Relaxed crystal structures

Bi15MoAs8S12 (P3m1), relaxed in r2SCAN+rVV10:
{"group": "P3m1", "cell": {"a": 8.165, "c": 16.078}, "sites": [["Mo", "1a", 0, 0, 0.3266], ["Bi", "3d", 0.501, 0.499, 0.3367], ["S", "3d", 0.147, 0.853, 0.4082], ["S", "1c", "2/3", "1/3", 0.4223], ["As", "3d", 0.8402, 0.1598, 0.2192], ["As", "1b", "1/3", "2/3", 0.2137], ["Bi", "3d", 0.1672, 0.8328, 0.1142], ["Bi", "1c", "2/3", "1/3", 0.1203], ["S", "1a", 0, 0, -0.0001], ["S", "3d", 0.5025, 0.4975, 0.004], ["Bi", "3d", 0.8332, 0.1668, 0.8876], ["Bi", "1b", "1/3", "2/3", 0.8874], ["As", "3d", 0.1671, 0.8329, 0.7878], ["As", "1c", "2/3", "1/3", 0.7867], ["Bi", "1a", 0, 0, 0.6626], ["Bi", "3d", 0.5, 0.5, 0.6628], ["S", "3d", 0.8337, 0.1663, 0.5778], ["S", "1b", "1/3", "2/3", 0.5756]]}

YBi14MoAs8S12 (Cm), relaxed in r2SCAN+rVV10:
{"group": "Cm", "cell": {"a": 14.156, "b": 8.206, "c": 16.124, "beta": 89.69}, "sites": [["Mo", "2a", 0.6693, 0, 0.0991], ["Y", "2a", 0.8274, 0, 0.9084], ["Bi", "2a", 0.0014, 0, 0.3237], ["Bi", "2a", 0.5049, 0, 0.334], ["Bi", "4b", 0.7515, 0.7519, 0.332], ["S", "2a", 0.1623, 0, 0.4133], ["S", "4b", 0.9199, 0.2433, 0.4136], ["S", "2a", 0.6665, 0, 0.4194], ["As", "2a", 0.8215, 0, 0.2021], ["As", "4b", 0.5915, 0.2293, 0.2011], ["As", "2a", 0.3329, 0, 0.2116], ["Bi", "2a", 0.1675, 0, 0.1181], ["Bi", "4b", 0.9196, 0.2488, 0.1149], ["S", "2a", 0.9898, 0, 0.9951], ["S", "2a", 0.5222, 0, 0.0119], ["S", "4b", 0.7422, 0.7823, 0.0073], ["Bi", "4b", 0.5813, 0.2445, 0.8868], ["Bi", "2a", 0.3321, 0, 0.8804], ["As", "2a", 0.1661, 0, 0.7897], ["As", "4b", 0.9121, 0.245, 0.7922], ["As", "2a", 0.6695, 0, 0.7893], ["Bi", "2a", -0.0015, 0, 0.6608], ["Bi", "2a", 0.4997, 0, 0.678], ["Bi", "4b", 0.7491, 0.7477, 0.6643], ["S", "2a", 0.8335, 0, 0.5792], ["S", "4b", 0.582, 0.2509, 0.583], ["S", "2a", 0.3333, 0, 0.5822]]}

PbBi14TcAs8S12 (Cm), relaxed in r2SCAN+rVV10:
{"group": "Cm", "cell": {"a": 14.21, "b": 8.195, "c": 16.117, "beta": 90.07}, "sites": [["Tc", "2a", 0.6651, 0, 0.1023], ["Pb", "2a", 0.8333, 0, 0.8995], ["Bi", "2a", -0.0001, 0, 0.3269], ["Bi", "2a", 0.5006, 0, 0.3302], ["Bi", "4b", 0.7488, 0.7531, 0.331], ["S", "2a", 0.1604, 0, 0.4132], ["S", "4b", 0.919, 0.2411, 0.4136], ["S", "2a", 0.6667, 0, 0.4176], ["As", "2a", 0.8158, 0, 0.1998], ["As", "4b", 0.5905, 0.2248, 0.2007], ["As", "2a", 0.3334, 0, 0.212], ["Bi", "2a", 0.1645, 0, 0.1138], ["Bi", "4b", 0.9168, 0.2489, 0.1147], ["S", "2a", 0.0028, 0, 1.0027], ["S", "2a", 0.5239, 0, 0.0157], ["S", "4b", 0.7349, 0.7847, 0.0185], ["Bi", "4b", 0.5847, 0.2449, 0.889], ["Bi", "2a", 0.3361, 0, 0.8799], ["As", "2a", 0.1678, 0, 0.7918], ["As", "4b", 0.9175, 0.2516, 0.79], ["As", "2a", 0.6662, 0, 0.7876], ["Bi", "2a", 0.0025, 0, 0.6594], ["Bi", "2a", 0.5032, 0, 0.6756], ["Bi", "4b", 0.7513, 0.7483, 0.6643], ["S", "2a", 0.8349, 0, 0.5798], ["S", "4b", 0.5848, 0.2537, 0.5812], ["S", "2a", 0.3309, 0, 0.5816]]}

Bi14SnTcAs8S12 (P3m1), relaxed in r2SCAN+rVV10:
{"group": "P3m1", "cell": {"a": 8.173, "c": 16.153}, "sites": [["Tc", "1c", "2/3", "1/3", 0.0987], ["Sn", "1a", 0, 0, 0.3269], ["Bi", "3d", 0.5005, 0.4995, 0.3338], ["S", "3d", 0.1616, 0.8384, 0.4133], ["S", "1c", "2/3", "1/3", 0.4193], ["As", "3d", 0.8135, 0.1865, 0.1967], ["As", "1b", "1/3", "2/3", 0.2109], ["Bi", "3d", 0.1652, 0.8348, 0.116], ["S", "1a", 0, 0, -0.0035], ["S", "3d", 0.5224, 0.4776, 0.0103], ["Bi", "3d", 0.8314, 0.1686, 0.8925], ["Bi", "1b", "1/3", "2/3", 0.8825], ["As", "3d", 0.1673, 0.8327, 0.7912], ["As", "1c", "2/3", "1/3", 0.7883], ["Bi", "1a", 0, 0, 0.6611], ["Bi", "3d", 0.5002, 0.4998, 0.6678], ["S", "3d", 0.8343, 0.1657, 0.5808], ["S", "1b", "1/3", "2/3", 0.5828]]}

Bi14GeTcAs8S12 (P3m1), relaxed in r2SCAN+rVV10:
{"group": "P3m1", "cell": {"a": 8.151, "c": 16.118}, "sites": [["Tc", "1c", "2/3", "1/3", 0.0984], ["Ge", "1a", 0, 0, 0.3316], ["Bi", "3d", 0.5018, 0.4982, 0.3337], ["S", "3d", 0.151, 0.849, 0.4089], ["S", "1c", "2/3", "1/3", 0.4206], ["As", "3d", 0.8117, 0.1883, 0.1979], ["As", "1b", "1/3", "2/3", 0.2123], ["Bi", "3d", 0.1648, 0.8352, 0.1179], ["S", "1a", 0, 0, -0.0024], ["S", "3d", 0.5215, 0.4785, 0.0106], ["Bi", "3d", 0.8315, 0.1685, 0.8925], ["Bi", "1b", "1/3", "2/3", 0.8825], ["As", "3d", 0.1671, 0.8329, 0.7907], ["As", "1c", "2/3", "1/3", 0.788], ["Bi", "1a", 0, 0, 0.6602], ["Bi", "3d", 0.5002, 0.4998, 0.6668], ["S", "3d", 0.834, 0.166, 0.5796], ["S", "1b", "1/3", "2/3", 0.5802]]}

Bi14SnTcAs8S12 (P3m1), relaxed in r2SCAN:
{"group": "P3m1", "cell": {"a": 8.208, "c": 16.554}, "sites": [["Tc", "1c", "2/3", "1/3", 0.0961], ["Sn", "1a", 0, 0, 0.3226], ["Bi", "3d", 0.5005, 0.4995, 0.3285], ["S", "3d", 0.1623, 0.8377, 0.4058], ["S", "1c", "2/3", "1/3", 0.4113], ["As", "3d", 0.8134, 0.1866, 0.1927], ["As", "1b", "1/3", "2/3", 0.2069], ["Bi", "3d", 0.1651, 0.8349, 0.1146], ["S", "1a", 0, 0, -0.0041], ["S", "3d", 0.5235, 0.4765, 0.01], ["Bi", "3d", 0.8313, 0.1687, 0.8947], ["Bi", "1b", "1/3", "2/3", 0.8826], ["As", "3d", 0.1671, 0.8329, 0.795], ["As", "1c", "2/3", "1/3", 0.7925], ["Bi", "1a", 0, 0, 0.666], ["Bi", "3d", 0.5003, 0.4997, 0.6741], ["S", "3d", 0.8343, 0.1657, 0.5889], ["S", "1b", "1/3", "2/3", 0.5919]]}

Bi14SnTcAs8S12 (Pm), relaxed in r2SCAN:
{"group": "Pm", "cell": {"a": 7.1, "b": 8.212, "c": 16.581, "beta": 89.88}, "sites": [["Tc", "1a", 0.3323, 0, 0.0966], ["Bi", "1b", 0.3355, 0.5, 0.1144], ["Bi", "2c", 0.8382, 0.2455, 0.1148], ["As", "1a", 0.63, 0, 0.1934], ["As", "2c", 0.1881, 0.2196, 0.1931], ["As", "1b", 0.6703, 0.5, 0.2062], ["Bi", "1a", 0.0101, 0, 0.3259], ["Sn", "1b", 0.0053, 0.5, 0.3253], ["Bi", "2c", 0.507, 0.253, 0.3286], ["S", "1a", 0.3292, 0, 0.4098], ["S", "1b", 0.3376, 0.5, 0.408], ["S", "2c", 0.8415, 0.2538, 0.406], ["S", "1a", 0.0484, 0, 0.0114], ["S", "2c", 0.4747, 0.2153, 0.0105], ["S", "1b", 0.0023, 0.5, 0.9939], ["Bi", "1a", 0.6539, 0, 0.8894], ["Bi", "1b", 0.6726, 0.5, 0.8859], ["Bi", "2c", 0.1684, 0.2523, 0.8955], ["As", "1a", 0.3333, 0, 0.7937], ["As", "1b", 0.3327, 0.5, 0.794], ["As", "2c", 0.8328, 0.2499, 0.795], ["Bi", "1a", -0.0006, 0, 0.6671], ["Bi", "1b", -0.0017, 0.5, 0.6718], ["Bi", "2c", 0.499, 0.2502, 0.6751], ["S", "1a", 0.6675, 0, 0.59], ["S", "1b", 0.6674, 0.5, 0.5915], ["S", "2c", 0.1654, 0.2495, 0.5891]]}
